Relaxed crystal structures

NiRh3B3 (R-3), relaxed in r2SCAN:
{"group": "R-3", "cell": {"a": 6.433, "c": 12.094}, "sites": [["Ni", "6c", 0, 0, 0.1944], ["Rh", "18f", 0.0371, 0.2807, 0.5952], ["B", "18f", 0.0157, 0.5957, 0.5653]]}

Hf2NbB6 (P6/mmm), relaxed in r2SCAN:
{"group": "P6/mmm", "cell": {"a": 5.408, "c": 3.429}, "sites": [["Hf", "2c", "1/3", "2/3", 0], ["Nb", "1a", 0, 0, 0], ["B", "6k", 0.3323, 0, 0.5]]}

NiRh3B3 (Pnma), relaxed in r2SCAN:
{"group": "Pnma", "cell": {"a": 12.015, "b": 3.323, "c": 6.838}, "sites": [["Rh", "4c", 0.1537, 0.25, 0.9933], ["Rh", "4c", 0.4489, 0.25, 0.7533], ["Ni", "4c", 0.199, 0.25, 0.3823], ["Rh", "4c", 0.3717, 0.25, 0.1543], ["B", "4c", 0.4724, 0.25, 0.4359], ["B", "4c", 0.0409, 0.25, 0.4765], ["B", "4c", 0.2611, 0.25, 0.6982]]}
